Relaxed surfaces of Bi2FeGaO6 (R3)

Miller indices refer to the conventional cell with roughly a = 5.5 Å, c = 13.8 Å. A slab's termination, or an adsorbate's site, needn't be the most stable one. Unless it was free, the lattice is the bulk crystal's, which may come from another functional.

A (02-21) slab (20 Bi, 10 Fe, 10 Ga and 60 O atoms), relaxed in r2SCAN+U with the first 40 atoms held:
100
Lattice="9.7795 0 0 3.1637 10.6652 0 0 0 25.915" pbc="T T F"
O 8.259 0.086 10.822
Bi 9.78 2.901 10.834
O 9.84 5.419 10.822
Bi 11.362 8.233 10.834
O 4.309 3.347 10.971
O 5.891 8.68 10.971
Fe 2.909 2.038 11.361
Fe 4.491 7.371 11.361
O 1.042 1.022 11.566
O 2.623 6.354 11.566
Bi 6.529 0.964 12.017
O 6.788 4.159 11.976
Bi 8.111 6.297 12.017
O 8.369 9.492 11.976
O 1.696 3.598 12.172
O 3.278 8.93 12.172
Ga 9.427 0.105 12.543
Ga 11.009 5.437 12.543
O 8.458 1.934 12.747
O 10.039 7.266 12.747
O 3.369 1.537 13.195
Bi 4.89 4.351 13.207
O 4.951 6.869 13.195
Bi 6.472 9.684 13.207
O 9.199 4.798 13.344
O 10.781 10.13 13.344
Fe 7.799 3.488 13.734
Fe 9.381 8.821 13.734
O 5.931 2.472 13.939
O 7.513 7.805 13.939
O 0.316 0.277 14.349
O 1.898 5.609 14.349
Bi 1.64 2.415 14.39
Bi 3.221 7.747 14.39
O 6.586 5.048 14.545
O 8.167 10.381 14.545
Ga 4.537 1.555 14.916
Ga 6.119 6.888 14.916
O 3.568 3.384 15.12
O 5.15 8.717 15.12
O 6.824 1.299 7.379
Bi 7.964 3.248 7.362
O 8.406 6.632 7.379
Bi 9.545 8.581 7.361
O 2.174 1.112 7.535
O 3.756 6.445 7.535
O 10.084 4.145 7.787
O 11.665 9.478 7.787
Ga 1.151 2.488 8.027
Ga 2.733 7.821 8.027
Bi 4.856 1.533 8.371
O 4.999 3.736 8.434
Bi 6.438 6.866 8.371
O 6.58 9.069 8.434
O 9.163 1.794 8.453
O 10.745 7.127 8.453
Fe 7.806 0.394 8.881
Fe 9.388 5.727 8.881
O 7.615 4.463 9.094
O 9.197 9.796 9.094
Bi 3.418 4.984 9.304
Bi 4.999 10.317 9.304
O 1.887 2.795 9.704
O 3.469 8.128 9.704
O 6.461 1.932 9.855
O 8.042 7.265 9.855
O 3.648 0.49 10.249
Ga 6.079 3.845 10.196
O 5.23 5.823 10.249
Ga 7.661 9.177 10.196
Bi 8.327 0.407 15.61
O 8.207 3.042 15.573
Bi 9.909 5.74 15.61
O 9.789 8.375 15.573
O 2.782 0.953 15.775
O 4.364 6.285 15.775
Fe 3.029 4.94 16.294
Fe 4.611 10.273 16.294
O 10.853 3.889 16.432
O 12.435 9.221 16.433
O 5.274 1.752 16.723
O 6.856 7.085 16.723
Bi 6.554 3.911 16.752
Bi 8.135 9.244 16.752
O 9.966 1.199 16.875
O 11.548 6.531 16.875
Ga 9.353 2.957 17.158
Ga 10.935 8.29 17.158
O 8.521 4.791 17.6
O 10.102 10.123 17.6
O 3.919 4.174 17.781
O 5.501 9.506 17.781
Bi 3.461 2.13 18.017
Bi 5.043 7.463 18.017
O 7.708 2.43 18.07
O 9.29 7.763 18.07
Fe 6.421 1.114 18.317
Fe 8.003 6.446 18.317
O 4.953 1.445 19.335
O 6.535 6.777 19.335
